Relaxed structures from a DFT study of CO adsorbed on fluorinated bixbyite Y2O3(111), with 3.1 bridging F per nm²

They can include metastable forms and reference structures, such as a clean host or a free molecule. Learned potentials proposed many of the starting structures, and made any amorphous part.

A slab (CF12O67Y48), relaxed in r2SCAN+rVV10 with the first 43 atoms held:
128
Lattice="14.9658 0 0 -7.4829 12.9608 0 0 0 26" pbc="T T F"
F 4.047 0.017 5.001
F 12.923 3.493 5
F 5.474 9.456 5.006
F 0.049 6.609 5.212
F -1.782 9.61 5.212
F 1.732 9.696 5.212
O 3.622 6.319 5.573
O -3.82 6.661 5.574
O 0.197 12.935 5.573
O 10.936 0.109 5.799
O 9.258 3.16 5.781
O 2.113 3.43 5.799
O 5.593 3.358 5.781
O 7.597 6.435 5.781
O 9.4 9.412 5.8
Y -1.974 5.538 6.064
Y 3.67 8.479 6.064
Y -1.698 11.896 6.064
Y 3.773 2.04 6.223
Y 7.346 2.067 6.154
Y 11.31 2.242 6.223
Y 9.499 5.325 6.154
Y 5.602 5.561 6.154
Y 7.366 8.671 6.223
Y 0 8.637 6.348
Y 1.764 5.469 6.401
Y -3.626 8.694 6.401
Y 1.86 11.75 6.401
Y 0.272 2.369 6.498
Y -5.563 11.536 6.499
Y 5.291 12.004 6.497
O 1.866 0.789 6.745
O 13.347 1.215 6.743
O 7.237 10.947 6.746
O 5.519 0.789 7.097
O 11.52 4.381 7.097
O -0.263 4.499 7.071
O 5.409 7.783 7.095
O 3.713 10.479 7.072
O -3.451 10.934 7.072
O -1.658 7.551 7.281
O 1.77 7.746 7.28
O -0.112 10.617 7.281
O 7.581 2.321 8.297
O 5.701 5.234 8.298
O 9.168 5.408 8.299
O 11.042 1.95 8.459
O 3.651 2.42 8.459
O 7.755 8.586 8.461
O 2.038 5.145 8.613
O -4.038 8.621 8.618
O 2.005 12.149 8.616
O 0.25 2.141 8.718
O -5.749 11.668 8.72
O 5.496 12.101 8.72
Y 2.118 0.931 9.098
Y 13.097 1.363 9.097
Y 7.231 10.659 9.098
Y 5.638 1.333 9.188
Y 10.993 4.213 9.188
Y 5.821 7.411 9.187
Y 0.005 4.318 9.298
Y 7.484 4.32 9.346
Y -3.739 10.794 9.301
Y 3.729 10.8 9.306
Y 9.148 1.23 9.449
Y 3.975 4.418 9.451
Y 1.875 7.269 9.501
Y 9.328 7.308 9.455
Y -2.115 7.7 9.509
Y 0.249 10.945 9.51
O -0.246 6.487 9.878
O 1.975 9.492 9.861
O -1.734 9.927 9.884
O 4.03 0.01 9.996
O 12.942 3.482 9.993
O 5.474 9.465 9.999
O 7.214 0.062 10.169
O 11.31 6.218 10.172
O 3.931 6.678 10.168
O 5.793 3.223 10.371
O 9.278 3.406 10.371
O 7.379 6.333 10.373
O 13.194 0.88 11.329
O 1.65 1.092 11.33
O 7.605 10.982 11.33
O 9.567 0.861 11.531
O 0.277 4.142 11.524
O 3.447 4.242 11.539
O 9.442 7.851 11.543
O -4.024 10.647 11.528
O 3.734 11.116 11.547
O 1.633 7.408 11.833
O -1.851 7.838 11.845
O 0.248 10.663 11.848
Y -0.254 6.258 12.103
Y 2.177 9.568 12.109
Y -1.921 10.052 12.108
Y -1.754 3.163 12.2
Y 5.619 9.857 12.204
Y -3.862 12.896 12.203
Y 7.482 12.959 12.258
Y 3.655 6.378 12.399
Y -3.767 6.604 12.404
Y 0.125 12.934 12.407
Y 9.368 3.074 12.521
Y 5.461 3.309 12.521
Y 7.625 6.575 12.523
Y 11.302 0.164 12.555
Y 1.966 3.084 12.552
Y 9.178 9.713 12.552
O -2.097 5.207 12.805
O 4.034 8.521 12.815
O -1.919 12.176 12.809
O 7.369 2.201 12.881
O 9.384 5.285 12.886
O 5.705 5.477 12.885
O 3.809 1.961 13.06
O 11.362 2.322 13.054
O 7.28 8.681 13.059
F -0.052 2.031 13.401
F 5.746 11.896 13.402
F -5.694 11.987 13.4
F 1.999 5.16 13.604
F -4.003 8.65 13.602
F 2.001 12.249 13.683
C 1.989 9.641 14.849
O 2.172 9.747 15.952

A slab (CF12O67Y48), relaxed in r2SCAN+rVV10 with the first 43 atoms held:
128
Lattice="14.9658 0 0 -7.4829 12.9608 0 0 0 26" pbc="T T F"
F 4.047 0.017 5.001
F 12.923 3.493 5
F 5.474 9.456 5.006
F 0.049 6.609 5.212
F -1.782 9.61 5.212
F 1.732 9.696 5.212
O 3.622 6.319 5.573
O -3.82 6.661 5.574
O 0.197 12.935 5.573
O 10.936 0.109 5.799
O 9.258 3.16 5.781
O 2.113 3.43 5.799
O 5.593 3.358 5.781
O 7.597 6.435 5.781
O 9.4 9.412 5.8
Y -1.974 5.538 6.064
Y 3.67 8.479 6.064
Y -1.698 11.896 6.064
Y 3.773 2.04 6.223
Y 7.346 2.067 6.154
Y 11.31 2.242 6.223
Y 9.499 5.325 6.154
Y 5.602 5.561 6.154
Y 7.366 8.671 6.223
Y 0 8.637 6.348
Y 1.764 5.469 6.401
Y -3.626 8.694 6.401
Y 1.86 11.75 6.401
Y 0.272 2.369 6.498
Y -5.563 11.536 6.499
Y 5.291 12.004 6.497
O 1.866 0.789 6.745
O 13.347 1.215 6.743
O 7.237 10.947 6.746
O 5.519 0.789 7.097
O 11.52 4.381 7.097
O -0.263 4.499 7.071
O 5.409 7.783 7.095
O 3.713 10.479 7.072
O -3.451 10.934 7.072
O -1.658 7.551 7.281
O 1.77 7.746 7.28
O -0.112 10.617 7.281
O 7.581 2.32 8.298
O 5.702 5.234 8.298
O 9.168 5.408 8.299
O 11.042 1.95 8.459
O 3.651 2.421 8.46
O 7.757 8.585 8.461
O 2.038 5.147 8.615
O -4.038 8.62 8.618
O 2.004 12.148 8.616
O 0.25 2.142 8.718
O -5.75 11.668 8.72
O 5.496 12.1 8.72
Y 2.118 0.931 9.098
Y 13.097 1.363 9.097
Y 7.231 10.659 9.098
Y 5.637 1.333 9.188
Y 10.993 4.212 9.188
Y 5.824 7.41 9.186
Y 0.006 4.319 9.298
Y 7.484 4.319 9.347
Y -3.74 10.794 9.3
Y 3.729 10.799 9.304
Y 9.148 1.228 9.451
Y 3.975 4.419 9.451
Y 1.876 7.275 9.505
Y 9.329 7.307 9.456
Y -2.114 7.7 9.509
Y 0.246 10.944 9.51
O -0.242 6.488 9.88
O 1.974 9.497 9.868
O -1.738 9.925 9.884
O 4.03 0.01 9.995
O 12.942 3.482 9.994
O 5.476 9.462 9.999
O 7.214 0.061 10.17
O 11.311 6.216 10.173
O 3.933 6.68 10.168
O 5.792 3.223 10.372
O 9.279 3.405 10.372
O 7.381 6.333 10.374
O 13.195 0.879 11.329
O 1.65 1.093 11.33
O 7.605 10.981 11.331
O 9.565 0.861 11.535
O 0.278 4.142 11.523
O 3.446 4.245 11.541
O 9.445 7.85 11.545
O -4.029 10.65 11.525
O 3.744 11.117 11.54
O 1.636 7.419 11.833
O -1.848 7.834 11.844
O 0.236 10.658 11.843
Y -0.247 6.259 12.106
Y 2.173 9.591 12.12
Y -1.929 10.048 12.111
Y -1.754 3.163 12.201
Y 5.621 9.857 12.203
Y -3.862 12.898 12.203
Y -7.483 12.959 12.258
Y 3.655 6.382 12.395
Y -3.762 6.603 12.404
Y 0.124 12.927 12.406
Y 9.368 3.072 12.522
Y 5.463 3.31 12.522
Y 7.628 6.574 12.524
Y 11.303 0.159 12.553
Y 1.966 3.085 12.551
Y 9.179 9.713 12.551
O -2.093 5.207 12.807
O 4.03 8.526 12.831
O -1.922 12.173 12.809
O 7.369 2.198 12.884
O 9.388 5.283 12.887
O 5.705 5.479 12.884
O 3.809 1.962 13.059
O 11.363 2.319 13.055
O 7.282 8.68 13.059
F -0.051 2.031 13.4
F 5.749 11.895 13.401
F -5.694 11.988 13.4
F 1.988 5.171 13.597
F -3.985 8.663 13.592
F 2.006 12.18 13.64
C 1.991 9.133 14.809
O 2.194 8.869 15.883

A slab (CF12O67Y48), relaxed in r2SCAN+rVV10 with the first 43 atoms held:
128
Lattice="14.9658 0 0 -7.4829 12.9608 0 0 0 26" pbc="T T F"
F 4.047 0.017 5.001
F 12.923 3.493 5
F 5.474 9.456 5.006
F 0.049 6.609 5.212
F -1.782 9.61 5.212
F 1.732 9.696 5.212
O 3.622 6.319 5.573
O -3.82 6.661 5.574
O 0.197 12.935 5.573
O 10.936 0.109 5.799
O 9.258 3.16 5.781
O 2.113 3.43 5.799
O 5.593 3.358 5.781
O 7.597 6.435 5.781
O 9.4 9.412 5.8
Y -1.974 5.538 6.064
Y 3.67 8.479 6.064
Y -1.698 11.896 6.064
Y 3.773 2.04 6.223
Y 7.346 2.067 6.154
Y 11.31 2.242 6.223
Y 9.499 5.325 6.154
Y 5.602 5.561 6.154
Y 7.366 8.671 6.223
Y 0 8.637 6.348
Y 1.764 5.469 6.401
Y -3.626 8.694 6.401
Y 1.86 11.75 6.401
Y 0.272 2.369 6.498
Y -5.563 11.536 6.499
Y 5.291 12.004 6.497
O 1.866 0.789 6.745
O 13.347 1.215 6.743
O 7.237 10.947 6.746
O 5.519 0.789 7.097
O 11.52 4.381 7.097
O -0.263 4.499 7.071
O 5.409 7.783 7.095
O 3.713 10.479 7.072
O -3.451 10.934 7.072
O -1.658 7.551 7.281
O 1.77 7.746 7.28
O -0.112 10.617 7.281
O 7.584 2.313 8.299
O 5.704 5.231 8.296
O 9.167 5.402 8.298
O 11.043 1.947 8.461
O 3.653 2.419 8.459
O 7.755 8.585 8.459
O 2.038 5.146 8.615
O -4.044 8.62 8.614
O 2.003 12.143 8.618
O 0.251 2.145 8.721
O -5.751 11.669 8.719
O 5.498 12.101 8.72
Y 2.118 0.932 9.098
Y 13.1 1.364 9.097
Y 7.232 10.657 9.098
Y 5.638 1.329 9.188
Y 10.993 4.21 9.188
Y 5.82 7.408 9.187
Y 0.008 4.326 9.306
Y 7.484 4.315 9.346
Y -3.743 10.793 9.299
Y 3.736 10.798 9.301
Y 3.976 4.419 9.448
Y 9.15 1.224 9.455
Y 1.873 7.267 9.509
Y 9.324 7.305 9.451
Y -2.123 7.698 9.501
Y 0.246 10.938 9.509
O -0.248 6.499 9.86
O 1.983 9.494 9.884
O -1.74 9.925 9.879
O 4.03 0.007 9.994
O 12.945 3.483 9.999
O 5.478 9.461 9.995
O 7.215 0.052 10.172
O 11.302 6.213 10.168
O 3.932 6.677 10.168
O 5.795 3.218 10.371
O 9.28 3.399 10.373
O 7.379 6.329 10.37
O 13.193 0.879 11.33
O 1.65 1.09 11.33
O 7.605 10.981 11.33
O 9.563 0.854 11.543
O 0.28 4.165 11.548
O 3.446 4.24 11.53
O 9.435 7.85 11.539
O -4.032 10.645 11.525
O 3.751 11.117 11.528
O 1.63 7.409 11.849
O -1.882 7.838 11.834
O 0.233 10.64 11.846
Y -0.286 6.287 12.109
Y 2.185 9.592 12.107
Y -1.934 10.047 12.104
Y -1.754 3.162 12.204
Y 5.619 9.852 12.203
Y -3.864 12.894 12.201
Y 7.483 12.958 12.258
Y 3.659 6.38 12.406
Y -3.786 6.602 12.399
Y 0.123 12.916 12.405
Y 9.367 3.066 12.523
Y 5.464 3.306 12.521
Y 7.62 6.572 12.521
Y 11.307 0.151 12.552
Y 1.977 3.085 12.555
Y 9.173 9.711 12.552
O -2.12 5.202 12.813
O 4.024 8.529 12.809
O -1.922 12.169 12.806
O 7.369 2.187 12.886
O 9.375 5.278 12.885
O 5.707 5.474 12.881
O 3.816 1.955 13.054
O 11.363 2.311 13.059
O 7.278 8.677 13.06
F -0.051 2.032 13.402
F 5.748 11.894 13.4
F -5.696 11.986 13.401
F -4.014 8.644 13.605
F 2.011 12.101 13.603
F 2.135 5.096 13.688
C -0.054 6.426 14.848
O 0 6.237 15.953

A slab (CF12O67Y48), relaxed in r2SCAN+rVV10 with the first 43 atoms held:
128
Lattice="14.9658 0 0 -7.4829 12.9608 0 0 0 26" pbc="T T F"
F 4.047 0.017 5.001
F 12.923 3.493 5
F 5.474 9.456 5.006
F 0.049 6.609 5.212
F -1.782 9.61 5.212
F 1.732 9.696 5.212
O 3.622 6.319 5.573
O -3.82 6.661 5.574
O 0.197 12.935 5.573
O 10.936 0.109 5.799
O 9.258 3.16 5.781
O 2.113 3.43 5.799
O 5.593 3.358 5.781
O 7.597 6.435 5.781
O 9.4 9.412 5.8
Y -1.974 5.538 6.064
Y 3.67 8.479 6.064
Y -1.698 11.896 6.064
Y 3.773 2.04 6.223
Y 7.346 2.067 6.154
Y 11.31 2.242 6.223
Y 9.499 5.325 6.154
Y 5.602 5.561 6.154
Y 7.366 8.671 6.223
Y 0 8.637 6.348
Y 1.764 5.469 6.401
Y -3.626 8.694 6.401
Y 1.86 11.75 6.401
Y 0.272 2.369 6.498
Y -5.563 11.536 6.499
Y 5.291 12.004 6.497
O 1.866 0.789 6.745
O 13.347 1.215 6.743
O 7.237 10.947 6.746
O 5.519 0.789 7.097
O 11.52 4.381 7.097
O -0.263 4.499 7.071
O 5.409 7.783 7.095
O 3.713 10.479 7.072
O -3.451 10.934 7.072
O -1.658 7.551 7.281
O 1.77 7.746 7.28
O -0.112 10.617 7.281
O 7.58 2.317 8.299
O 5.696 5.232 8.299
O 9.163 5.402 8.297
O 11.041 1.947 8.459
O 3.65 2.42 8.462
O 7.754 8.584 8.459
O 2.034 5.149 8.617
O -4.043 8.618 8.616
O 2.003 12.149 8.615
O 0.25 2.142 8.719
O -5.747 11.666 8.721
O 5.5 12.102 8.718
Y 2.118 0.929 9.098
Y 13.098 1.363 9.097
Y 7.234 10.657 9.098
Y 5.634 1.333 9.188
Y 10.99 4.211 9.188
Y 5.819 7.41 9.187
Y 0.002 4.321 9.3
Y 7.48 4.318 9.346
Y -3.736 10.787 9.305
Y 3.736 10.802 9.299
Y 9.148 1.229 9.452
Y 3.97 4.421 9.455
Y 1.869 7.275 9.508
Y 9.325 7.304 9.451
Y -2.121 7.699 9.509
Y 0.244 10.944 9.504
O -0.247 6.489 9.883
O 1.983 9.502 9.879
O -1.731 9.919 9.864
O 4.031 0.006 10
O 12.94 3.48 9.994
O 5.477 9.463 9.994
O 7.212 0.061 10.171
O 11.302 6.213 10.17
O 3.924 6.683 10.172
O 5.789 3.222 10.374
O 9.276 3.401 10.372
O 7.375 6.329 10.372
O 13.191 0.878 11.329
O 1.65 1.091 11.33
O 7.605 10.983 11.329
O 9.564 0.858 11.541
O 0.272 4.145 11.525
O 3.443 4.249 11.544
O 9.436 7.85 11.534
O -4.017 10.638 11.541
O 3.754 11.126 11.524
O 1.619 7.436 11.843
O -1.871 7.834 11.844
O 0.241 10.664 11.835
Y -0.26 6.264 12.108
Y 2.185 9.61 12.105
Y -1.906 10.047 12.116
Y -1.758 3.163 12.202
Y 5.619 9.855 12.201
Y -3.866 12.895 12.203
Y 7.482 12.957 12.258
Y 3.644 6.395 12.404
Y -3.778 6.6 12.406
Y 0.127 12.931 12.398
Y 9.366 3.071 12.522
Y 5.456 3.313 12.524
Y 7.618 6.573 12.522
Y 11.308 0.156 12.551
Y 1.962 3.088 12.551
Y 9.174 9.704 12.554
O -2.103 5.205 12.808
O 4.019 8.539 12.807
O -1.919 12.185 12.827
O 7.367 2.197 12.885
O 9.375 5.278 12.883
O 5.695 5.483 12.886
O 3.805 1.961 13.059
O 11.36 2.314 13.059
O 7.274 8.676 13.056
F -0.054 2.031 13.399
F 5.747 11.896 13.401
F -5.695 11.986 13.401
F 1.981 5.169 13.597
F 2.009 12.1 13.602
F -4.083 8.597 13.651
C -1.628 10.097 14.837
O -1.662 10.396 15.92
